Relaxed structures: Pnma SrZnO2(001) on P42/m La2Pd2O5(100)

2 cells of SrZnO2(001) on 1 of La2Pd2O5(100), with [100] along [001]; the film is strained by +0.2% and −3.1% in the plane and +0.8% along its normal. The learned potential PET-MAD placed the film on the substrate, for up to three pairs of terminations. DFT then relaxed up to 6 Å on each side of the interface, with the rest of the substrate held and the rest of the film rigid, and the same atoms of each slab alone.

The interface (16 La, 72 O, 16 Pd, 16 Sr and 16 Zn atoms), relaxed in r2SCAN+rVV10:
136
Lattice="5.6108 0 0 0 6.6778 0 0 0 64" pbc="T T F"
O 4.082 0.408 7.477
La 5.45 1.923 8.182
O 1.417 3.99 8.702
O 4.24 3.913 8.752
La 2.979 5.958 9.008
Pd 2.761 2.702 9.468
O 1.38 1.311 9.997
Pd 0.048 4.626 10.035
O 4.141 1.349 10.124
Pd 5.609 2.057 11.346
O 1.47 5.348 11.305
O 4.185 5.35 11.268
Pd 2.825 3.996 11.959
La 2.797 0.708 12.254
O 1.382 2.719 12.678
O 4.261 2.724 12.698
La 0 4.918 13.301
O 1.403 0 14.014
O 4.208 0 14.014
La 0 1.76 14.727
O 1.36 3.973 15.353
O 4.251 3.973 15.353
La 2.805 5.965 15.774
Pd 2.805 2.705 16.078
O 1.445 1.339 16.719
O 4.165 1.339 16.719
Pd 0 4.614 16.719
Pd 0 2.064 17.987
O 1.445 5.339 17.987
O 4.165 5.339 17.987
Pd 2.805 3.973 18.628
La 2.805 0.713 18.932
O 1.36 2.705 19.353
O 4.251 2.705 19.353
La 0 4.918 19.979
O 1.403 0 20.692
O 4.208 0 20.692
La 0 1.76 21.405
O 1.36 3.973 22.03
O 4.251 3.973 22.03
La 2.805 5.965 22.452
Pd 2.805 2.705 22.756
O 1.445 1.339 23.397
O 4.165 1.339 23.397
Pd 0 4.614 23.397
Pd 0 2.064 24.665
O 1.445 5.339 24.665
O 4.165 5.339 24.665
Pd 2.805 3.973 25.305
La 2.805 0.713 25.61
O 1.36 2.705 26.031
O 4.251 2.705 26.031
La 0 4.918 26.657
O 1.403 0 27.37
O 4.208 0 27.37
La 0 1.76 28.083
O 1.346 3.953 28.706
O 4.226 3.953 28.692
La 2.797 5.993 29.148
Pd 2.796 2.683 29.445
Pd 5.587 4.622 30.028
O 1.467 1.315 30.138
O 4.164 1.323 30.071
Pd 5.581 2.018 31.345
O 1.426 5.365 31.27
O 4.119 5.377 31.316
Pd 2.76 3.966 31.907
La 2.734 0.671 32.501
O 4.139 2.662 32.58
O 1.359 2.68 32.746
La 5.554 4.666 33.102
O 1.477 6.126 34.127
O 3.992 0.986 34.853
O 4.353 4.393 35.115
Zn 4.456 2.597 35.788
Zn 4.485 6.147 35.897
Sr 1.703 1.013 35.956
Sr 1.844 4.444 35.974
O 0.313 2.704 37.109
O 0.306 6.08 37.217
O 3.112 2.698 37.328
O 3.096 6.061 37.372
Sr 4.531 1.053 38.624
Zn 1.67 2.705 38.611
Sr 4.552 4.372 38.554
Zn 1.675 6.062 38.675
O 1.368 4.369 39.632
O 1.375 1.059 39.659
O 4.235 2.717 40.548
O 4.235 6.056 40.548
Zn 3.954 1.048 41.563
Sr 1.103 2.714 41.59
Zn 3.954 4.387 41.563
Sr 1.103 6.053 41.59
O 2.536 1.034 42.878
O 2.536 4.373 42.878
O 5.34 1.038 43.011
O 5.34 4.377 43.011
Zn 1.148 1.047 44.325
Sr 3.908 2.715 44.3
Zn 1.148 4.386 44.325
Sr 3.908 6.054 44.3
O 1.43 2.716 45.342
O 1.43 6.055 45.342
O 4.193 1.028 46.252
O 4.193 4.367 46.252
Sr 1.722 1.031 47.295
Zn 4.48 2.694 47.268
Sr 1.722 4.37 47.295
Zn 4.48 6.033 47.268
O 0.29 2.708 48.579
O 0.29 6.046 48.579
O 3.098 2.703 48.72
O 3.098 6.042 48.72
Sr 4.528 1.029 50.005
Zn 1.675 2.696 50.03
Sr 4.528 4.368 50.005
Zn 1.675 6.035 50.03
O 1.386 1.029 51.046
O 1.386 4.368 51.046
O 4.234 2.701 51.933
O 4.234 6.039 51.933
Zn 3.883 1.03 52.913
Zn 3.883 4.369 52.913
Sr 1.008 2.701 53.032
Sr 1.008 6.04 53.032
O 2.462 1.031 54.2
O 2.462 4.37 54.2
O 5.199 1.032 54.462
O 5.199 4.371 54.462
Sr 3.725 2.701 55.572
Sr 3.725 6.04 55.572
Zn 1.047 1.032 55.791
Zn 1.047 4.371 55.791
O 1.444 2.701 56.532
O 1.444 6.04 56.532

The strained slab of Pnma SrZnO2(001) alone (32 O, 16 Sr and 16 Zn atoms), relaxed in r2SCAN+rVV10:
64
Lattice="5.6108 0 0 0 6.6778 0 0 0 34.56" pbc="T T F"
O 4.128 1.042 6.545
O 4.128 4.381 6.544
Zn 4.546 2.712 7.278
Zn 4.546 6.05 7.278
Sr 1.867 1.042 7.508
Sr 1.867 4.381 7.508
O 0.397 2.711 8.61
O 0.397 6.05 8.61
O 3.135 2.712 8.878
O 3.135 6.05 8.878
Sr 4.587 1.042 10.052
Sr 4.587 4.381 10.053
Zn 1.716 2.711 10.167
Zn 1.716 6.05 10.167
O 1.351 1.041 11.142
O 1.351 4.38 11.142
O 4.204 2.713 12.03
O 4.204 6.052 12.03
Zn 3.924 1.044 13.045
Zn 3.924 4.383 13.045
Sr 1.072 2.71 13.072
Sr 1.072 6.049 13.072
O 2.505 1.03 14.36
O 2.505 4.368 14.36
O 5.309 1.033 14.493
O 5.309 4.372 14.493
Zn 1.118 1.043 15.807
Sr 3.877 2.71 15.781
Zn 1.118 4.382 15.807
Sr 3.877 6.049 15.781
O 1.399 2.712 16.823
O 1.399 6.051 16.823
O 4.162 1.023 17.734
O 4.162 4.362 17.734
Zn 4.45 2.69 18.75
Zn 4.45 6.029 18.75
Sr 1.692 1.027 18.776
Sr 1.692 4.366 18.776
O 0.26 2.703 20.061
O 0.26 6.042 20.061
O 3.067 2.699 20.202
O 3.067 6.038 20.202
Sr 4.497 1.025 21.486
Zn 1.644 2.691 21.512
Sr 4.497 4.364 21.486
Zn 1.644 6.03 21.512
O 1.355 1.025 22.528
O 1.355 4.364 22.528
O 4.203 2.696 23.415
O 4.203 6.035 23.415
Zn 3.852 1.026 24.394
Zn 3.852 4.365 24.394
Sr 0.977 2.697 24.513
Sr 0.977 6.036 24.513
O 2.431 1.027 25.682
O 2.431 4.365 25.682
O 5.169 1.028 25.943
O 5.169 4.366 25.943
Sr 3.694 2.696 27.053
Sr 3.694 6.035 27.053
Zn 1.016 1.028 27.273
Zn 1.016 4.367 27.273
O 1.413 2.697 28.014
O 1.413 6.036 28.014
